Relaxed structures: Cd0.25Zn0.75O/ZnO on ZnO(10−10)

Each layer is strained to the substrate's lattice, and an alloy is one quasirandom cell.

A superlattice of the two layers (Cd8O64Zn56), relaxed in r2SCAN:
128
Lattice="10.428 0 0 0 6.456 0 0 0 23.085" pbc="T T T"
O 5.867 1.504 0.902
Zn 3.899 1.642 0.949
O 0.641 1.747 0.898
O 0.64 4.7 0.898
Zn 3.896 4.812 0.942
O 5.858 4.948 0.857
Zn 9.115 1.639 1.006
Zn 9.115 4.813 0.997
O 3.369 6.453 1.83
Zn 6.585 6.433 1.889
Zn 1.301 3.224 1.999
O 3.308 3.228 2.015
Cd 6.477 3.242 2.028
Cd 1.205 6.452 2.027
O 8.591 6.451 2.011
O 8.662 3.228 2.086
O 6.14 6.35 3.79
O 0.773 3.225 3.918
Cd 3.951 6.429 3.902
Zn 3.733 3.246 3.973
Zn 9.225 3.245 3.969
O 5.685 3.379 4.008
Zn 9.064 6.434 3.956
O 0.615 6.436 4.091
Zn 1.239 1.604 4.988
O 8.71 1.633 4.988
O 3.218 1.678 5.04
Cd 6.527 1.658 4.991
Zn 1.235 4.826 5.009
Zn 6.549 4.83 4.959
O 8.526 4.808 4.979
O 3.185 4.776 5.072
O 5.894 4.77 6.801
O 0.603 4.963 6.841
O 0.689 1.518 6.857
Zn 3.815 1.621 6.906
Zn 9.162 1.602 6.908
Zn 3.909 4.858 6.879
Zn 9.079 4.868 6.882
O 5.774 1.726 6.987
O 3.36 3.264 7.835
O 8.572 3.23 7.915
Zn 6.56 3.255 7.88
Zn 1.303 6.446 7.908
O 3.305 6.446 7.949
O 8.641 0.013 7.951
Cd 1.2 3.263 8.026
Cd 6.457 6.45 8.058
O 0.76 0.006 9.828
Zn 9.213 0.026 9.834
O 6.138 3.183 9.786
Zn 3.724 0.024 9.895
Cd 3.948 3.217 9.9
Zn 9.047 3.219 9.864
O 5.676 0.163 10.042
O 0.599 3.223 10.094
Zn 1.221 1.584 10.95
Zn 6.543 1.648 10.94
O 8.517 1.58 10.854
Zn 1.225 4.874 10.943
O 8.706 4.883 10.867
O 3.169 1.533 11.012
O 3.203 4.942 11
Cd 6.532 4.913 11.032
O 0.611 1.596 12.816
Zn 3.893 1.596 12.821
O 5.884 1.64 12.798
Zn 9.071 1.606 12.757
Zn 9.141 4.849 12.797
O 0.68 4.857 12.835
Zn 3.81 4.865 12.861
O 5.773 4.848 13.039
Zn 1.277 3.206 13.734
O 8.471 3.23 13.713
O 8.456 6.453 13.727
Zn 1.283 0.02 13.777
O 3.249 0.03 13.814
Zn 6.48 0.041 13.813
O 3.249 3.206 13.766
Zn 6.495 3.213 13.82
O 0.653 3.214 15.608
Zn 3.886 3.217 15.63
Zn 9.109 3.216 15.595
O 0.641 6.447 15.632
Zn 9.099 6.447 15.603
Zn 3.896 0.002 15.662
O 5.872 0.017 15.673
O 5.863 3.21 15.669
Zn 1.285 4.827 16.55
O 8.481 4.828 16.547
Zn 1.283 1.604 16.558
O 3.256 1.614 16.584
Zn 6.513 1.618 16.605
O 8.487 1.608 16.556
O 3.261 4.832 16.568
Zn 6.504 4.837 16.564
O 0.657 1.592 18.422
Zn 3.892 1.597 18.444
O 5.867 1.607 18.449
Zn 9.114 1.597 18.431
O 0.654 4.834 18.414
Zn 3.896 4.836 18.432
O 5.873 4.829 18.426
Zn 9.109 4.823 18.423
Zn 1.292 3.216 19.334
Zn 6.513 6.442 19.346
O 3.267 3.22 19.36
Zn 6.506 3.221 19.366
O 8.481 3.212 19.374
Zn 1.282 6.437 19.373
O 3.259 6.441 19.378
O 8.491 6.438 19.382
O 0.649 3.22 21.182
Zn 3.902 3.219 21.22
O 5.879 3.214 21.227
Zn 9.111 3.21 21.249
O 0.661 6.451 21.243
O 5.867 6.452 21.189
Zn 3.893 6.445 21.25
Zn 9.115 6.444 21.261
Zn 6.503 1.588 22.144
Zn 6.511 4.848 22.118
Zn 1.29 1.633 22.151
O 3.267 1.619 22.17
O 8.482 1.603 22.22
Zn 1.286 4.811 22.15
O 3.261 4.819 22.166
O 8.488 4.825 22.212
